Relaxed structures: Pd(111) on HfO2(001) (tetragonal zirconia structure)

The metal film is strained to fit the substrate, and the learned potential PET-MAD placed it. DFT then relaxed the substrate's upper half and the film's two nearest planes, with the rest of the film rigid.

The substrate's slab alone (24 Hf and 48 O atoms), relaxed in r2SCAN+rVV10:
72
Lattice="3.5686 7.1372 0 -7.1372 7.1372 0 0 0 29.6481" pbc="T T F"
O -1.844 3.571 5.5
O 1.724 3.571 5.5
O -5.413 7.14 5.5
O -1.844 7.14 5.5
O 1.724 7.14 5.5
O -1.844 10.708 5.5
Hf -0.062 3.571 6.439
Hf -3.631 7.139 6.439
Hf -0.063 7.139 6.439
Hf 3.506 7.139 6.439
Hf -3.631 10.708 6.439
Hf -0.062 10.708 6.439
O -0.059 1.786 7.373
O -3.628 5.355 7.373
O -0.059 5.355 7.373
O -3.628 8.924 7.373
O -0.059 8.924 7.373
O -3.628 12.492 7.373
O -1.828 3.57 8.092
O 1.741 3.57 8.092
O -5.396 7.139 8.092
O -1.828 7.139 8.092
O 1.741 7.139 8.092
O -1.828 10.707 8.092
Hf -1.78 1.786 9.068
Hf -5.349 5.355 9.068
Hf -1.78 5.355 9.068
Hf 1.788 5.355 9.068
Hf -5.349 8.923 9.068
Hf -1.78 8.923 9.068
O 0 1.784 10.091
O -3.569 5.353 10.091
O 0 5.353 10.091
O -3.569 8.921 10.091
O 0 8.921 10.091
O -3.569 12.49 10.091
O -1.801 3.572 10.712
O 1.768 3.57 10.71
O -5.37 7.133 10.712
O -1.801 7.133 10.711
O 1.768 7.133 10.712
O -1.8 10.706 10.713
Hf 0.005 3.559 11.692
Hf -7.133 7.142 11.694
Hf -3.565 7.143 11.692
Hf 0.004 7.142 11.691
Hf -3.565 10.695 11.691
Hf 0.006 10.695 11.695
O -0.403 1.783 12.617
O -3.761 5.351 12.63
O -0.186 5.351 12.628
O -3.972 8.919 12.619
O -0.397 8.917 12.62
O -3.754 12.485 12.627
O -2.165 3.566 13.473
O 1.404 3.563 13.47
O -5.734 7.139 13.475
O -2.163 7.138 13.47
O 1.414 7.137 13.473
O -2.158 10.698 13.473
Hf -1.771 1.783 14.356
Hf 1.097 5.349 14.385
Hf -2.471 5.352 14.386
Hf -5.338 8.92 14.358
Hf -1.769 8.918 14.358
Hf -2.469 12.486 14.385
O -0.025 1.782 15.284
O -4.222 5.351 15.302
O -0.655 5.351 15.3
O -3.592 8.923 15.286
O -0.024 8.913 15.287
O -4.223 12.478 15.301

The substrate's slab alone (24 Hf and 48 O atoms), relaxed in r2SCAN+rVV10:
72
Lattice="3.5686 7.1372 0 -7.1372 7.1372 0 0 0 29.6481" pbc="T T F"
O -1.844 3.571 5.5
O 1.724 3.571 5.5
O -5.413 7.14 5.5
O -1.844 7.14 5.5
O 1.724 7.14 5.5
O -1.844 10.708 5.5
Hf -0.062 3.571 6.439
Hf -3.631 7.139 6.439
Hf -0.063 7.139 6.439
Hf 3.506 7.139 6.439
Hf -3.631 10.708 6.439
Hf -0.062 10.708 6.439
O -0.059 1.786 7.373
O -3.628 5.355 7.373
O -0.059 5.355 7.373
O -3.628 8.924 7.373
O -0.059 8.924 7.373
O -3.628 12.492 7.373
O -1.828 3.57 8.092
O 1.741 3.57 8.092
O -5.396 7.139 8.092
O -1.828 7.139 8.092
O 1.741 7.139 8.092
O -1.828 10.707 8.092
Hf -1.78 1.786 9.068
Hf -5.349 5.355 9.068
Hf -1.78 5.355 9.068
Hf 1.788 5.355 9.068
Hf -5.349 8.923 9.068
Hf -1.78 8.923 9.068
O 0 1.784 10.091
O -3.569 5.353 10.091
O 0 5.353 10.091
O -3.569 8.921 10.091
O 0 8.921 10.091
O -3.569 12.49 10.091
O -1.785 3.568 10.707
O 1.784 3.568 10.707
O -5.353 7.136 10.707
O -1.785 7.137 10.707
O 1.784 7.137 10.707
O -1.785 10.705 10.707
Hf 0.002 3.564 11.695
Hf -3.566 7.133 11.695
Hf 0.002 7.133 11.695
Hf -3.566 10.701 11.695
Hf 0.002 10.701 11.695
Hf -3.566 14.27 11.695
O -0.025 1.78 12.658
O -3.594 5.348 12.658
O -0.025 5.348 12.658
O -3.594 8.917 12.658
O -0.025 8.917 12.658
O -3.594 12.486 12.658
O -1.825 3.564 13.403
O 1.744 3.564 13.403
O -5.393 7.132 13.403
O -1.825 7.132 13.403
O 1.744 7.132 13.403
O -1.824 10.701 13.403
Hf -1.835 5.348 14.329
Hf 1.733 5.348 14.329
Hf -5.404 8.917 14.329
Hf -1.835 8.917 14.329
Hf 1.733 8.917 14.329
Hf -1.835 12.485 14.329
O -0.048 1.78 15.264
O -3.616 5.348 15.264
O -0.048 5.348 15.264
O -3.616 8.917 15.264
O -0.048 8.917 15.264
O -3.616 12.485 15.264

The strained film alone (48 Pd atoms), relaxed in r2SCAN+rVV10:
48
Lattice="3.5686 7.1372 0 -7.1372 7.1372 0 0 0 29.6481" pbc="T T F"
Pd -1.523 2.097 17.422
Pd -3.01 4.476 17.422
Pd -0.334 4.476 17.422
Pd -4.497 6.856 17.422
Pd -1.821 6.856 17.422
Pd 0.856 6.855 17.422
Pd -5.984 9.235 17.422
Pd -3.307 9.235 17.422
Pd -0.631 9.235 17.422
Pd -4.794 11.614 17.422
Pd -2.118 11.614 17.422
Pd -3.605 13.993 17.422
Pd -0.258 1.245 19.721
Pd -1.745 3.624 19.721
Pd 0.932 3.624 19.721
Pd -5.908 6.003 19.721
Pd -3.231 6.003 19.721
Pd -0.555 6.003 19.721
Pd 2.121 6.003 19.721
Pd -4.718 8.382 19.721
Pd -2.042 8.382 19.721
Pd 0.635 8.382 19.721
Pd -3.529 10.761 19.721
Pd -0.852 10.761 19.721
Pd -0.46 2.777 21.993
Pd -4.624 5.156 21.993
Pd -1.947 5.156 21.993
Pd 0.729 5.156 21.993
Pd -6.111 7.535 21.993
Pd -3.434 7.535 21.993
Pd -0.758 7.535 21.993
Pd 1.919 7.535 21.993
Pd -4.921 9.914 21.993
Pd -2.245 9.914 21.993
Pd 0.432 9.914 21.993
Pd -3.732 12.293 21.993
Pd -1.749 1.984 24.24
Pd 0.927 1.984 24.24
Pd -3.236 4.363 24.24
Pd -0.559 4.363 24.24
Pd 2.117 4.363 24.24
Pd -4.723 6.742 24.24
Pd -2.046 6.742 24.24
Pd 0.63 6.742 24.24
Pd 3.307 6.742 24.24
Pd -3.533 9.121 24.24
Pd -0.857 9.121 24.24
Pd -2.344 11.5 24.24
